Relaxed point defects in Ti2GeSi3 (C2221)

Each is one defect in a periodic cell, named by the atoms that it adds and removes. Nearby atoms may have rearranged, and its site needn't be the most stable one. Unless it was free, the lattice is the bulk crystal's, which may come from another functional.

One Ti vacancy (Ge8Si24Ti15), relaxed in r2SCAN:
47
Lattice="4.8428 8.3346 0 4.8428 -8.3346 0 -4.8428 0 -8.5804" pbc="T T T"
Ti -1.224 -4.166 -8.576
Si 1.246 -2.807 -8.552
Si 3.665 1.375 -8.569
Si 1.233 5.506 -8.56
Si -1.147 1.406 -8.518
Ge -2.518 -0.647 -6.564
Ti -0.028 -2.046 -6.453
Si 4.914 0.684 -6.483
Ti 2.426 -6.206 -6.408
Ge -0.009 -4.887 -6.432
Si 2.42 -3.436 -6.442
Ge 2.43 -0.699 -6.431
Si -0.002 0.717 -6.424
Ti 2.445 2.072 -6.446
Ge 0.009 3.452 -6.44
Si 2.421 4.919 -6.442
Ti -0.002 6.225 -6.414
Si 3.6 -5.565 -4.26
Ti 1.223 -4.167 -4.29
Si 3.6 -2.769 -4.32
Si 1.159 -1.346 -4.263
Si 6.054 -1.341 -4.275
Ti -1.205 -0.003 -4.299
Ti 3.638 0.003 -4.281
Si 1.211 1.341 -4.306
Si 6.002 1.346 -4.318
Si 3.595 2.772 -4.254
Ti 1.227 4.167 -4.29
Si 3.595 5.562 -4.326
Ti 4.841 -6.225 -2.166
Ti 2.426 -2.129 -2.173
Si 4.841 -0.717 -2.156
Si 2.42 -4.899 -2.138
Ge 4.851 -3.452 -2.14
Si 0.071 -0.684 -2.098
Ge 7.273 0.699 -2.149
Ti 4.815 2.046 -2.128
Si 2.421 3.416 -2.138
Ge 4.833 4.887 -2.149
Ti 2.445 6.262 -2.135
Ge 2.325 0.647 -2.016
Si 3.696 -1.406 -0.062
Si 6.076 -5.506 -0.021
Si 8.508 -1.375 -0.012
Ti 6.041 0 0
Si 6.089 2.807 -0.028
Ti 3.619 4.166 -0.004

One Si vacancy (Ge8Si23Ti16), relaxed in r2SCAN:
47
Lattice="4.8428 8.3346 0 4.8428 -8.3346 0 -4.8428 0 -8.5804" pbc="T T T"
Ti -1.216 -4.167 -8.574
Ti 1.196 -0.012 -8.576
Si -1.178 1.371 -8.551
Si 3.669 1.362 -8.56
Ti -1.223 4.162 -8.574
Si 1.231 -2.801 -8.548
Si 1.25 5.53 -8.547
Ge 2.549 -0.627 -6.464
Ge 0 -5.043 -6.435
Si 2.404 -3.441 -6.439
Ti 0 -2.069 -6.435
Ge -2.549 -0.627 -6.407
Si 0 0.705 -6.435
Ti -2.387 2.105 -6.428
Ti 2.387 2.105 -6.443
Ge 0 3.439 -6.435
Si 2.439 4.894 -6.432
Ti 0 6.206 -6.435
Si 3.595 -5.551 -4.257
Ti 1.216 -4.167 -4.297
Si 3.593 -2.805 -4.323
Si 1.212 -1.364 -4.289
Si 6.001 -1.341 -4.275
Ti -1.196 -0.012 -4.295
Ti 3.666 0.016 -4.277
Si 1.178 1.371 -4.319
Si 6.016 1.362 -4.311
Si 3.617 2.776 -4.283
Ti 1.223 4.162 -4.297
Si 3.611 5.534 -4.323
Si 0.009 -0.727 -2.165
Ti 0.006 2.087 -2.152
Si 2.421 -4.883 -2.145
Ge 4.844 -3.457 -2.143
Ti 2.421 -2.092 -2.145
Ti 7.264 -2.082 -2.145
Si 4.834 -0.727 -2.126
Ge 2.421 0.719 -2.145
Ge 7.264 0.731 -2.145
Ti 4.837 2.087 -2.138
Si 2.421 3.445 -2.145
Ge 4.841 4.878 -2.147
Si 6.069 -5.558 -0.008
Si 3.631 -1.364 -0.001
Si 8.527 -1.341 -0.016
Ti 1.177 0.016 -0.013
Si 6.091 2.784 -0.033
